Relaxed point defects in AgCuZnSnTe4 (I-4)

Each is one defect in a periodic cell, named by the atoms that it adds and removes. Nearby atoms may have rearranged, and its site needn't be the most stable one. Unless it was free, the lattice is the bulk crystal's, which may come from another functional.

Cu in place of one Te atom (Ag6Cu7Sn6Te23Zn6, charge +1), relaxed in r2SCAN+rVV10:
48
Lattice="3.0983 -9.2949 -6.2127 3.0983 9.2949 -6.2127 9.2949 -3.0983 6.2127" pbc="T T T"
Zn 6.321 -3.206 -9.45
Sn 8.898 0.243 -9.104
Cu 6.313 0.65 -8.882
Te 4.937 -1.424 -7.901
Te 7.619 -4.7 -7.695
Te 10.917 -1.356 -7.739
Te 4.852 4.652 -7.657
Ag 9.367 -3.088 -6.333
Cu 6.25 -6.251 -6.204
Ag 3.188 -2.983 -6.228
Cu 6.051 -0.146 -6.057
Ag 3.188 9.203 -6.119
Te 10.785 -4.862 -4.799
Te 4.693 -4.8 -4.799
Te 7.788 -1.447 -4.773
Te 4.645 1.45 -4.753
Te 13.952 -1.495 -4.665
Te 10.967 1.286 -4.662
Te 7.741 4.809 -4.697
Te 4.823 7.54 -4.715
Te 7.62 -7.704 -4.644
Zn 3.053 -6.056 -3.196
Zn 9.245 -6.285 -3.149
Sn 6.184 -3.089 -3.136
Sn 12.217 -3.146 -3.136
Zn 3.096 0.019 -3.102
Zn 9.252 -0.014 -3.074
Sn 6.218 3.084 -3.098
Zn 9.239 6.277 -3.034
Te 10.82 -7.703 -1.509
Te 7.867 -4.659 -1.546
Te 4.555 -1.534 -1.515
Te 7.882 1.561 -1.462
Te 10.717 4.661 -1.472
Te 10.653 -1.589 -1.442
Te 1.695 1.547 -1.449
Cu 9.385 -9.243 -0.081
Cu 3.215 -3.108 -0.07
Ag 12.371 0.013 -0.05
Cu 9.236 -3.137 0.008
Cu 9.309 3.117 -0.024
Ag 6.187 0.018 0.068
Ag 6.53 -6.004 0.384
Te 10.808 1.679 1.45
Te 10.833 -4.481 1.47
Te 7.74 -1.715 1.5
Sn 9.327 -6.183 3.137
Sn 9.326 -0.045 3.093

Cu in place of one Te atom (Ag6Cu7Sn6Te23Zn6, charge -1), loosely relaxed in r2SCAN+rVV10:
48
Lattice="3.0983 -9.2949 -6.2127 3.0983 9.2949 -6.2127 9.2949 -3.0983 6.2127" pbc="T T T"
Ag 6.185 -0.017 -12.343
Zn 6.299 -3.04 -9.379
Zn 6.336 2.997 -9.051
Te 11.026 -1.475 -7.781
Te 7.587 -4.648 -7.682
Te 4.953 -1.393 -7.719
Cu 7.438 1.291 -7.654
Te 4.758 4.663 -7.675
Ag 9.347 -3.055 -6.301
Ag 3.221 -3.033 -6.276
Ag 8.984 2.858 -6.291
Cu 6.194 -6.192 -6.173
Cu 6.119 0.122 -6.02
Te 7.799 -7.608 -4.777
Te 7.794 -1.294 -4.834
Te 10.831 1.37 -4.819
Te 7.716 4.773 -4.756
Te 4.787 7.625 -4.752
Te 4.597 -4.883 -4.683
Te 10.823 -4.774 -4.72
Te 4.539 1.487 -4.67
Te 14.016 -1.328 -4.63
Sn 6.257 -3.134 -3.194
Zn 9.274 -6.223 -3.088
Sn 12.421 -3.083 -3.141
Zn 9.31 0.021 -3.113
Sn 6.184 3.124 -3.086
Sn 6.07 -9.066 -3.01
Zn 3.07 -0.034 -3.049
Te 10.776 -7.757 -1.488
Te 4.554 -1.607 -1.528
Te 10.651 -1.632 -1.502
Te 1.682 1.561 -1.453
Te 7.916 1.599 -1.503
Te 10.733 4.645 -1.509
Te 7.762 -4.79 -1.429
Cu 3.132 -3.105 -0.061
Ag 6.228 -0.025 -0.06
Cu 9.354 -9.312 -0.03
Cu 9.25 -3.214 -0.034
Ag 12.279 0.03 -0.042
Cu 9.288 3.164 -0.005
Te 7.787 -1.721 1.438
Te 10.857 -4.525 1.472
Te 10.81 1.758 1.5
Sn 9.287 -6.233 3.062
Zn 6.206 -3.089 3.078
Sn 9.321 -0.025 3.088

Cu in place of one Te atom (Ag6Cu7Sn6Te23Zn6, charge -3), relaxed in r2SCAN+rVV10:
48
Lattice="3.0983 -9.2949 -6.2127 3.0983 9.2949 -6.2127 9.2949 -3.0983 6.2127" pbc="T T T"
Zn 6.225 -3.071 -9.388
Sn 9.203 -0.004 -9.069
Zn 6.869 2.846 -8.563
Te 4.745 -1.472 -7.792
Te 7.487 -4.684 -7.663
Te 11.238 -1.605 -7.73
Te 4.842 4.584 -7.714
Cu 7.671 0.939 -7.291
Ag 8.791 3.112 -6.658
Ag 9.272 -3.031 -6.398
Ag 3.181 -3.16 -6.179
Cu 6.184 6.156 -6.221
Cu 6.138 -6.238 -6.106
Ag 15.374 -3.07 -6.073
Cu 5.721 0.022 -6.032
Te 7.997 -0.774 -5.389
Te 10.85 1.57 -4.903
Te 10.712 -4.785 -4.805
Te 7.698 -7.722 -4.718
Te 7.734 4.79 -4.72
Te 4.708 7.595 -4.742
Te 4.513 -5.008 -4.582
Te 4.367 1.538 -4.643
Te 14.099 -1.24 -4.463
Sn 6.364 -3.04 -3.5
Sn 12.351 -3.048 -3.288
Zn 9.293 0.181 -3.287
Zn 9.208 -6.263 -3.128
Sn 6.127 3.141 -3.113
Zn 3.043 -0.087 -2.97
Te 10.536 -1.587 -1.68
Te 4.538 -1.718 -1.589
Te 10.735 -7.776 -1.519
Te 7.771 -4.737 -1.527
Te 7.835 1.557 -1.546
Te 10.805 4.532 -1.496
Te 1.625 1.531 -1.432
Ag 12.189 0.052 -0.217
Cu 9.261 -3.201 -0.098
Ag 6.131 -0.076 -0.085
Cu 9.207 3.127 -0.042
Cu 9.409 -9.305 0.1
Te 10.87 -4.483 1.446
Te 7.783 -1.744 1.388
Te 10.743 1.724 1.465
Sn 9.409 -6.276 3.045
Zn 6.331 -3.177 3.098
Sn 9.282 -0.061 3.081

Cu in place of one Te atom (Ag6Cu7Sn6Te23Zn6, charge -2, atomic moments summing to 0.7 μB), relaxed in r2SCAN+rVV10:
48
Lattice="3.0983 -9.2949 -6.2127 3.0983 9.2949 -6.2127 9.2949 -3.0983 6.2127" pbc="T T T"
Zn 6.215 -3.085 -9.368
Sn 9.221 0.052 -9.107
Zn 6.864 2.861 -8.621
Te 11.179 -1.585 -7.761
Te 4.745 -1.476 -7.79
Te 7.491 -4.694 -7.658
Te 4.845 4.596 -7.67
Cu 7.647 0.935 -7.31
Ag 8.838 3.076 -6.645
Ag 9.257 -3.034 -6.382
Ag 3.179 -3.165 -6.179
Cu 6.189 6.19 -6.212
Cu 6.14 -6.252 -6.106
Ag 15.384 -3.08 -6.062
Cu 5.721 -0.004 -6.017
Te 8.012 -0.751 -5.392
Te 10.876 1.565 -4.879
Te 10.718 -4.776 -4.808
Te 7.715 4.76 -4.751
Te 7.712 -7.72 -4.723
Te 4.373 1.536 -4.653
Te 4.717 7.611 -4.697
Te 4.53 -5.007 -4.58
Te 14.06 -1.258 -4.486
Sn 6.38 -3.033 -3.498
Sn 12.336 -3.055 -3.266
Zn 9.299 0.185 -3.272
Zn 9.23 -6.257 -3.123
Sn 6.119 3.123 -3.107
Zn 3.042 -0.085 -2.976
Te 10.529 -1.592 -1.666
Te 4.538 -1.715 -1.596
Te 10.74 -7.785 -1.514
Te 7.775 -4.747 -1.532
Te 7.833 1.564 -1.533
Te 10.787 4.56 -1.497
Te 1.629 1.518 -1.429
Ag 12.181 0.049 -0.205
Cu 9.256 -3.21 -0.094
Ag 6.141 -0.092 -0.099
Cu 9.212 3.134 -0.042
Cu 9.387 -9.319 0.067
Te 10.876 -4.487 1.442
Te 7.788 -1.741 1.388
Te 10.744 1.729 1.467
Sn 9.414 -6.254 3.054
Zn 6.309 -3.169 3.061
Sn 9.291 -0.064 3.088

Cu in place of one Sn atom (Ag6Cu7Sn5Te24Zn6, charge -3), relaxed in r2SCAN+rVV10:
48
Lattice="3.0983 -9.2949 -6.2127 3.0983 9.2949 -6.2127 9.2949 -3.0983 6.2127" pbc="T T T"
Zn 6.195 3.111 -9.287
Zn 6.255 -3.204 -9.201
Te 7.718 -4.814 -7.83
Te 10.995 -1.551 -7.71
Te 4.826 -1.504 -7.694
Te 7.612 1.528 -7.673
Te 4.785 4.672 -7.662
Cu 6.23 -6.157 -6.266
Ag 9.207 -3.141 -6.297
Ag 3.107 -3.078 -6.214
Ag 9.25 3.167 -6.154
Cu 6.173 0.045 -6.141
Ag 3.137 3.043 -6.124
Cu 6.234 6.162 -6.146
Te 7.737 -7.592 -4.771
Te 10.845 -4.807 -4.8
Te 10.828 1.382 -4.752
Te 4.675 -4.807 -4.731
Te 7.744 -1.4 -4.734
Te 13.919 -1.406 -4.715
Te 4.642 7.573 -4.719
Te 4.81 1.534 -4.616
Te 7.585 4.66 -4.614
Zn 3.232 0.09 -3.185
Zn 9.196 6.093 -3.199
Sn 6.199 -9.301 -3.12
Zn 9.3 -6.186 -3.126
Sn 6.194 -3.071 -3.109
Sn 12.369 -3.141 -3.105
Cu 6.207 3.079 -3.095
Zn 9.213 0.077 -3.015
Te 7.775 1.678 -1.614
Te 10.724 -7.777 -1.509
Te 7.888 -4.625 -1.491
Te 4.487 -1.578 -1.48
Te 10.719 -1.549 -1.488
Te 1.71 1.555 -1.494
Te 10.69 4.604 -1.511
Ag 6.252 0.028 -0.076
Cu 9.256 3.041 -0.062
Cu 9.294 -9.293 -0.005
Cu 9.296 -3.077 -0.002
Ag 12.385 6.18 -0.015
Te 10.842 -4.468 1.497
Te 7.719 -1.716 1.49
Te 10.836 1.731 1.472
Sn 9.298 -6.219 3.083
Sn 9.329 -0.023 3.057

Cu in place of one Sn atom (Ag6Cu7Sn5Te24Zn6, charge -2, atomic moments summing to 0.8 μB), relaxed in r2SCAN+rVV10:
48
Lattice="3.0983 -9.2949 -6.2127 3.0983 9.2949 -6.2127 9.2949 -3.0983 6.2127" pbc="T T T"
Zn 6.194 3.107 -9.294
Zn 6.275 -3.207 -9.238
Te 7.728 -4.826 -7.81
Te 10.991 -1.555 -7.701
Te 4.831 -1.522 -7.703
Te 7.622 1.533 -7.679
Te 4.787 4.666 -7.668
Cu 6.226 -6.161 -6.263
Ag 9.204 -3.137 -6.282
Ag 3.106 -3.084 -6.219
Cu 6.167 0.045 -6.168
Cu 12.383 0.001 -6.216
Ag 9.253 3.177 -6.16
Cu 6.251 6.157 -6.169
Ag 3.1 9.27 -6.214
Ag 3.133 3.04 -6.131
Te 7.728 -7.595 -4.761
Te 10.853 -4.793 -4.785
Te 4.67 -4.811 -4.743
Te 7.729 -1.383 -4.743
Te 13.922 -1.405 -4.722
Te 10.83 1.397 -4.745
Te 4.671 7.567 -4.721
Te 4.795 1.515 -4.609
Te 7.582 4.666 -4.598
Zn 3.198 0.071 -3.17
Zn 9.207 6.097 -3.19
Sn 6.208 -9.305 -3.112
Zn 9.3 -6.19 -3.121
Sn 6.192 -3.088 -3.115
Sn 12.378 -3.125 -3.104
Cu 6.195 3.074 -3.122
Zn 9.207 0.095 -3.027
Te 7.76 1.699 -1.593
Te 10.72 -7.779 -1.505
Te 7.896 -4.617 -1.492
Te 4.509 -1.573 -1.489
Te 10.71 -1.538 -1.494
Te 1.703 1.557 -1.492
Te 10.7 4.608 -1.5
Ag 6.249 0.036 -0.056
Cu 9.257 3.046 -0.053
Cu 9.302 -3.071 -0.001
Te 10.837 -4.479 1.486
Te 7.72 -1.714 1.482
Te 10.832 1.717 1.472
Sn 9.301 -6.212 3.092
Sn 9.312 -0.031 3.068

Zn in place of one Te atom (Ag6Cu6Sn6Te23Zn7, charge +2), relaxed in r2SCAN+rVV10:
48
Lattice="3.0983 -9.2949 -6.2127 3.0983 9.2949 -6.2127 9.2949 -3.0983 6.2127" pbc="T T T"
Ag 6.235 -0.057 -12.352
Zn 6.298 -3.188 -9.392
Sn 9.148 0.069 -9.205
Zn 6.747 1.013 -8.095
Te 4.926 -1.428 -7.852
Te 7.62 -4.69 -7.668
Te 11.002 -1.471 -7.729
Te 4.781 4.657 -7.691
Ag 9.355 -3.088 -6.289
Ag 3.197 -3.003 -6.258
Cu 6.236 -6.265 -6.21
Cu 5.984 -0.178 -5.948
Te 4.665 -4.841 -4.79
Te 10.84 -4.813 -4.776
Te 13.911 -1.404 -4.787
Te 7.683 -7.685 -4.696
Te 7.786 -1.439 -4.743
Te 10.882 1.316 -4.728
Te 4.61 1.486 -4.726
Te 7.676 4.831 -4.712
Te 4.76 7.547 -4.739
Zn 9.287 -6.246 -3.164
Zn 2.988 -6.097 -3.201
Sn 12.308 -3.076 -3.166
Sn 6.172 -3.121 -3.15
Zn 3.072 -0.008 -3.1
Zn 9.266 0 -3.053
Sn 6.209 3.09 -3.07
Te 7.854 -4.675 -1.557
Te 10.799 -7.703 -1.52
Te 4.542 -1.56 -1.53
Te 10.672 -1.6 -1.469
Te 1.687 1.541 -1.464
Te 7.894 1.585 -1.455
Te 10.727 4.639 -1.489
Cu 9.343 -9.227 -0.108
Cu 3.145 -3.11 -0.108
Cu 9.246 -3.157 -0.033
Ag 6.216 -0.025 -0.002
Ag 12.33 0.025 -0.047
Cu 9.319 3.131 -0.013
Ag 6.424 -5.985 0.316
Te 10.835 -4.499 1.448
Te 7.769 -1.72 1.474
Te 10.814 1.706 1.47
Sn 9.288 -6.191 3.07
Zn 6.199 -3.086 3.106
Sn 9.325 -0.036 3.088

Zn in place of one Te atom (Ag6Cu6Sn6Te23Zn7, charge -2), relaxed in r2SCAN+rVV10:
48
Lattice="3.0983 -9.2949 -6.2127 3.0983 9.2949 -6.2127 9.2949 -3.0983 6.2127" pbc="T T T"
Ag 6.153 -0.043 -12.329
Zn 6.229 -3.035 -9.369
Sn 9.31 0.112 -9.061
Zn 6.379 2.872 -8.869
Te 11.191 -1.634 -7.777
Te 4.722 -1.476 -7.763
Te 7.472 -4.679 -7.658
Te 4.773 4.642 -7.63
Zn 7.569 1.366 -7.359
Ag 9.196 -2.972 -6.387
Ag 3.215 -3.22 -6.157
Cu 6.15 -6.258 -6.105
Cu 5.722 0.124 -6.114
Ag 9.314 3.101 -6.042
Te 7.983 -0.65 -5.441
Te 7.765 -7.73 -4.78
Te 10.69 -4.733 -4.822
Te 11.004 1.374 -4.765
Te 7.662 4.777 -4.734
Te 4.583 -4.994 -4.552
Te 14.041 -1.341 -4.567
Te 4.355 1.555 -4.643
Te 4.772 7.659 -4.648
Sn 6.426 -3.031 -3.477
Zn 9.246 -6.286 -3.154
Sn 12.321 -3.084 -3.234
Zn 9.23 0.128 -3.242
Sn 6.104 3.124 -3.081
Zn 3.061 -0.109 -2.983
Te 7.777 -4.8 -1.555
Te 4.56 -1.738 -1.605
Te 10.516 -1.622 -1.641
Te 10.77 -7.789 -1.539
Te 7.845 1.574 -1.527
Te 10.769 4.549 -1.508
Te 1.655 1.515 -1.437
Ag 12.126 0.052 -0.176
Cu 9.265 -3.28 -0.109
Ag 6.176 -0.126 -0.113
Cu 9.435 -9.37 -0.034
Cu 3.079 -3.077 -0.007
Cu 9.189 3.158 -0.019
Te 10.895 -4.524 1.433
Te 7.812 -1.781 1.366
Te 10.73 1.764 1.485
Zn 6.311 -3.183 3.042
Sn 9.417 -6.231 3.08
Sn 9.307 -0.09 3.068

Zn in place of one Te atom (Ag6Cu6Sn6Te23Zn7, charge -4), loosely relaxed in r2SCAN+rVV10:
48
Lattice="3.0983 -9.2949 -6.2127 3.0983 9.2949 -6.2127 9.2949 -3.0983 6.2127" pbc="T T T"
Zn 6.266 -3.027 -9.445
Sn 9.304 0.148 -9.072
Zn 6.246 2.803 -8.883
Te 11.188 -1.637 -7.815
Te 4.831 -1.727 -7.657
Te 4.755 4.657 -7.61
Te 7.236 -4.406 -7.488
Zn 7.495 1.377 -7.355
Ag 9.265 -2.986 -6.347
Ag 9.31 3.123 -6.16
Cu 6.072 -6.218 -6.082
Ag 3.124 -3.304 -6.1
Ag 15.444 -3.145 -6.13
Cu 5.728 0.011 -6.097
Te 8.092 -0.571 -5.512
Te 7.749 -7.693 -4.822
Te 10.778 -4.741 -4.841
Te 11.075 1.454 -4.837
Te 7.654 4.685 -4.705
Te 4.816 7.675 -4.685
Te 4.469 1.582 -4.644
Te 4.492 -5.042 -4.46
Te 13.951 -1.459 -4.535
Sn 6.363 -3.01 -3.589
Zn 9.284 0.227 -3.357
Zn 9.275 -6.231 -3.238
Zn 3.129 -0.036 -3.057
Sn 12.296 -3.165 -2.945
Sn 6.078 3.171 -2.732
Te 10.381 -1.471 -1.67
Te 10.728 -7.807 -1.577
Te 7.789 -4.734 -1.64
Te 4.543 -1.73 -1.648
Te 8.015 1.398 -1.496
Te 1.664 1.518 -1.455
Te 10.783 4.531 -1.533
Ag 12.161 -0.034 -0.163
Cu 9.222 -3.201 -0.133
Ag 6.153 -0.127 -0.133
Cu 9.439 -9.416 -0.038
Cu 3.141 -3.111 0.003
Cu 9.246 3.1 -0.034
Te 10.899 -4.449 1.385
Te 7.773 -1.769 1.411
Te 10.798 1.745 1.483
Sn 9.471 -6.195 3.049
Zn 6.267 -3.239 3.007
Sn 9.326 -0.068 3.058

Zn in place of one Te atom (Ag6Cu6Sn6Te23Zn7, charge +1, atomic moments summing to 0.7 μB), relaxed in r2SCAN+rVV10:
48
Lattice="3.0983 -9.2949 -6.2127 3.0983 9.2949 -6.2127 9.2949 -3.0983 6.2127" pbc="T T T"
Zn 6.312 -3.158 -9.41
Zn 6.085 3.132 -9.333
Sn 9.129 0.097 -9.143
Zn 6.772 1.125 -7.979
Te 4.92 -1.451 -7.834
Te 11.019 -1.493 -7.757
Te 7.612 -4.692 -7.682
Te 4.766 4.697 -7.705
Ag 9.362 -3.096 -6.313
Ag 3.201 -3.031 -6.256
Cu 6.22 -6.234 -6.193
Ag 3.122 9.252 -6.173
Cu 5.982 -0.184 -5.939
Te 10.844 -4.814 -4.773
Te 7.788 -1.458 -4.753
Te 13.912 -1.385 -4.805
Te 7.675 -7.684 -4.7
Te 4.636 -4.858 -4.748
Te 10.871 1.313 -4.743
Te 4.594 1.475 -4.721
Te 7.662 4.826 -4.732
Te 4.755 7.593 -4.741
Zn 9.281 -6.26 -3.178
Sn 12.354 -3.079 -3.187
Sn 6.169 -3.136 -3.15
Zn 3.072 -0.021 -3.089
Zn 9.274 -0.023 -3.072
Sn 6.211 3.085 -3.079
Te 7.869 -4.672 -1.556
Te 10.789 -7.718 -1.523
Te 4.556 -1.561 -1.519
Te 10.694 -1.612 -1.488
Te 1.699 1.552 -1.466
Te 7.904 1.568 -1.47
Te 10.717 4.635 -1.504
Cu 9.324 -9.24 -0.119
Cu 3.124 -3.079 -0.095
Ag 12.341 0.032 -0.066
Cu 9.276 -3.155 -0.033
Ag 6.212 -0.004 0.016
Cu 9.315 3.121 -0.016
Ag 6.413 -5.989 0.304
Te 10.84 -4.513 1.449
Te 7.779 -1.724 1.453
Te 10.821 1.703 1.469
Sn 9.278 -6.195 3.067
Zn 6.2 -3.093 3.09
Sn 9.324 -0.038 3.083

Zn in place of one Te atom (Ag6Cu6Sn6Te23Zn7, charge -1, atomic moments summing to 0.7 μB), relaxed in r2SCAN+rVV10:
48
Lattice="3.0983 -9.2949 -6.2127 3.0983 9.2949 -6.2127 9.2949 -3.0983 6.2127" pbc="T T T"
Ag 6.158 -0.052 -12.317
Zn 6.223 -3.069 -9.368
Sn 9.287 0.082 -9.135
Zn 6.394 2.892 -8.931
Te 11.159 -1.601 -7.778
Te 4.747 -1.476 -7.773
Te 7.483 -4.675 -7.649
Te 4.792 4.626 -7.623
Zn 7.579 1.332 -7.371
Ag 9.191 -2.966 -6.366
Ag 3.212 -3.208 -6.167
Cu 6.151 -6.271 -6.118
Cu 5.715 0.102 -6.09
Ag 9.302 3.074 -6.057
Te 7.983 -0.633 -5.419
Te 7.754 -7.724 -4.766
Te 10.686 -4.729 -4.816
Te 11.012 1.381 -4.747
Te 4.359 1.569 -4.65
Te 7.676 4.769 -4.729
Te 4.771 7.613 -4.677
Te 4.605 -4.986 -4.563
Te 14.027 -1.363 -4.574
Sn 6.45 -3.017 -3.474
Sn 12.304 -3.089 -3.212
Zn 9.239 0.132 -3.218
Zn 9.25 -6.273 -3.136
Sn 6.1 3.122 -3.076
Zn 3.056 -0.093 -3
Te 4.562 -1.717 -1.617
Te 10.512 -1.621 -1.618
Te 10.772 -7.791 -1.531
Te 7.762 -4.803 -1.545
Te 7.835 1.585 -1.513
Te 10.764 4.562 -1.501
Te 1.648 1.507 -1.438
Ag 12.125 0.058 -0.171
Cu 9.247 -3.282 -0.101
Ag 6.176 -0.127 -0.115
Cu 9.429 -9.367 -0.028
Cu 3.119 -3.09 -0.032
Cu 9.186 3.167 -0.016
Te 10.896 -4.519 1.43
Te 7.808 -1.771 1.378
Te 10.723 1.763 1.481
Zn 6.307 -3.165 3.045
Sn 9.425 -6.218 3.082
Sn 9.311 -0.085 3.075

Zn in place of one Ag atom (Ag5Cu6Sn6Te24Zn7, charge +1), relaxed in r2SCAN+rVV10:
48
Lattice="3.0983 -9.2949 -6.2127 3.0983 9.2949 -6.2127 9.2949 -3.0983 6.2127" pbc="T T T"
Zn 6.153 -3.114 -9.309
Te 7.578 -4.694 -7.713
Te 4.799 -1.524 -7.686
Te 10.947 -1.529 -7.702
Te 7.609 1.528 -7.677
Te 4.813 4.639 -7.705
Cu 6.177 -6.214 -6.201
Ag 9.252 -3.111 -6.218
Cu 6.187 0.013 -6.188
Ag 3.106 3.093 -6.212
Ag 9.289 3.116 -6.186
Te 10.837 -4.805 -4.76
Te 13.956 -1.468 -4.789
Te 4.599 7.643 -4.78
Te 7.739 -7.595 -4.749
Te 4.66 -4.79 -4.741
Te 7.722 -1.394 -4.726
Te 4.635 1.389 -4.709
Te 10.878 1.399 -4.732
Te 7.702 4.82 -4.72
Sn 6.195 -9.26 -3.117
Zn 3.133 -6.217 -3.117
Zn 9.286 -6.189 -3.098
Sn 12.381 -3.158 -3.116
Sn 6.206 -3.111 -3.109
Zn 3.092 -0.041 -3.076
Zn 9.297 0 -3.1
Sn 6.196 3.084 -3.108
Te 10.699 -7.763 -1.479
Te 7.892 -4.625 -1.476
Te 4.531 -1.576 -1.473
Te 10.735 -1.577 -1.505
Te 7.934 1.611 -1.484
Te 1.633 1.528 -1.436
Te 10.768 4.659 -1.45
Cu 9.299 -9.313 -0.013
Ag 12.391 -6.193 -0.002
Cu 3.07 -3.076 -0.01
Cu 9.308 -3.084 -0.015
Ag 6.225 0.029 -0.029
Cu 9.336 3.128 0.028
Te 10.828 -4.49 1.471
Te 7.751 -1.708 1.454
Te 10.816 1.66 1.49
Sn 9.345 -6.22 3.091
Zn 6.188 -3.073 3.112
Sn 9.244 -0.013 3.099
Zn 9.292 -3.101 6.198

Sn in place of one Ag atom (Ag5Cu6Sn7Te24Zn6, charge +3), loosely relaxed in r2SCAN+rVV10:
48
Lattice="3.0983 -9.2949 -6.2127 3.0983 9.2949 -6.2127 9.2949 -3.0983 6.2127" pbc="T T T"
Zn 6.075 -3.155 -9.255
Te 7.575 -4.703 -7.718
Te 10.909 -1.56 -7.696
Te 4.8 -1.514 -7.667
Te 7.599 1.525 -7.651
Te 4.812 4.631 -7.689
Ag 9.214 -3.124 -6.198
Cu 6.185 0.012 -6.172
Ag 9.304 3.102 -6.198
Cu 6.206 -6.177 -6.136
Te 7.773 -7.591 -4.751
Te 10.801 -4.808 -4.755
Te 4.657 -4.749 -4.741
Te 7.716 -1.39 -4.724
Te 13.889 -1.388 -4.715
Te 4.64 1.406 -4.733
Te 10.865 1.355 -4.747
Te 7.698 4.803 -4.744
Te 4.682 7.554 -4.707
Sn 6.236 -9.189 -3.071
Zn 3.219 -6.157 -3.069
Zn 9.277 -6.186 -3.07
Sn 12.321 -3.208 -3.062
Sn 6.237 -3.112 -3.101
Zn 3.186 -0.106 -3.13
Zn 9.287 -0.022 -3.097
Sn 6.19 3.078 -3.12
Te 10.697 -7.755 -1.462
Te 7.894 -4.633 -1.461
Te 4.579 -1.565 -1.463
Te 10.72 -1.571 -1.488
Te 1.761 1.634 -1.509
Te 7.948 1.631 -1.503
Te 10.642 4.558 -1.533
Cu 9.272 -9.33 -0.068
Cu 3.109 -3.082 -0.053
Ag 12.377 -6.17 0
Cu 9.304 -3.086 -0.021
Ag 12.397 -0.015 -0.012
Ag 6.26 0.053 -0.032
Cu 9.3 3.108 0.086
Te 7.754 -1.712 1.437
Te 10.823 -4.468 1.472
Te 10.823 1.65 1.476
Sn 9.393 -6.283 3.024
Zn 6.117 -3.004 3.042
Sn 9.185 0.031 3.058
Sn 9.295 -3.104 6.169

Sn in place of one Ag atom (Ag5Cu6Sn7Te24Zn6, charge +2, atomic moments summing to 0.7 μB), relaxed in r2SCAN+rVV10:
48
Lattice="3.0983 -9.2949 -6.2127 3.0983 9.2949 -6.2127 9.2949 -3.0983 6.2127" pbc="T T T"
Zn 6.106 -3.161 -9.251
Te 7.61 -4.681 -7.687
Te 4.798 -1.518 -7.676
Te 10.956 -1.547 -7.694
Te 7.605 1.518 -7.668
Te 4.798 4.649 -7.682
Ag 9.255 -3.088 -6.197
Cu 6.194 0.006 -6.19
Cu 6.219 -6.167 -6.142
Te 4.66 1.412 -4.755
Te 10.854 1.377 -4.751
Te 7.747 -7.602 -4.737
Te 4.652 -4.767 -4.738
Te 10.807 -4.8 -4.745
Te 7.717 -1.39 -4.725
Te 7.719 4.785 -4.75
Te 13.828 -1.326 -4.64
Te 4.739 7.475 -4.645
Zn 3.182 -0.084 -3.151
Sn 6.226 -9.243 -3.072
Zn 3.19 -6.155 -3.054
Zn 9.277 -6.198 -3.08
Sn 12.326 -3.175 -3.061
Sn 6.226 -3.115 -3.104
Zn 9.287 -0.007 -3.098
Sn 6.195 3.087 -3.115
Te 1.818 1.68 -1.588
Te 10.594 4.511 -1.599
Te 10.708 -7.757 -1.472
Te 7.894 -4.634 -1.466
Te 4.556 -1.572 -1.477
Te 10.697 -1.566 -1.476
Te 7.905 1.589 -1.489
Cu 9.273 -9.293 -0.057
Cu 3.128 -3.107 -0.052
Ag 6.203 -6.201 0
Ag 12.383 -6.177 0.001
Cu 9.293 -3.09 -0.009
Ag 6.222 0.029 -0.009
Ag 12.384 -0.006 -0.009
Cu 9.265 3.098 0.067
Te 7.752 -1.706 1.446
Te 10.821 -4.477 1.466
Te 10.818 1.683 1.466
Sn 9.36 -6.261 3.037
Zn 6.136 -3.026 3.047
Sn 9.223 0.027 3.054
Sn 9.298 -3.107 6.182

Sn in place of one Cu atom (Ag6Cu5Sn7Te24Zn6, charge +3), loosely relaxed in r2SCAN+rVV10:
48
Lattice="3.0983 -9.2949 -6.2127 3.0983 9.2949 -6.2127 9.2949 -3.0983 6.2127" pbc="T T T"
Zn 6.305 -3.207 -9.404
Te 4.653 -1.665 -7.846
Te 7.752 1.651 -7.83
Te 7.612 -4.7 -7.683
Te 11.044 -1.517 -7.682
Te 4.792 4.69 -7.692
Ag 9.325 -3.101 -6.306
Cu 6.202 -6.211 -6.212
Sn 6.194 -0.002 -6.225
Ag 3.06 -3.126 -6.122
Ag 9.326 3.146 -6.11
Te 4.655 -4.84 -4.765
Te 10.826 -4.806 -4.762
Te 13.937 -1.404 -4.79
Te 4.622 7.61 -4.783
Te 7.729 -7.581 -4.741
Te 10.88 1.39 -4.747
Te 7.735 4.858 -4.736
Te 7.839 -1.521 -4.572
Te 4.54 1.519 -4.598
Sn 6.302 -9.413 -3.206
Zn 2.975 -6.125 -3.164
Sn 12.293 -3.008 -3.223
Zn 9.29 -6.211 -3.093
Sn 12.37 3.093 -3.097
Sn 6.081 -3.206 -3.017
Zn 2.992 -0.119 -3.025
Zn 9.386 0.134 -3.012
Sn 6.333 3.175 -3.039
Te 10.727 -7.747 -1.498
Te 7.892 -4.639 -1.474
Te 10.659 -1.598 -1.464
Te 1.705 1.593 -1.496
Te 10.707 4.615 -1.473
Te 4.512 -1.558 -1.438
Te 7.889 1.557 -1.415
Ag 12.343 0.027 -0.095
Cu 9.331 -9.262 -0.013
Cu 3.084 -3.079 0.006
Cu 9.259 -3.112 0.025
Cu 9.301 3.112 0.012
Ag 6.19 -0.001 0.05
Te 10.79 -4.508 1.479
Te 7.753 -1.701 1.474
Te 10.816 1.686 1.469
Zn 6.244 -3.098 3.134
Sn 9.282 -0.018 3.092
Ag 9.299 -3.08 6.146
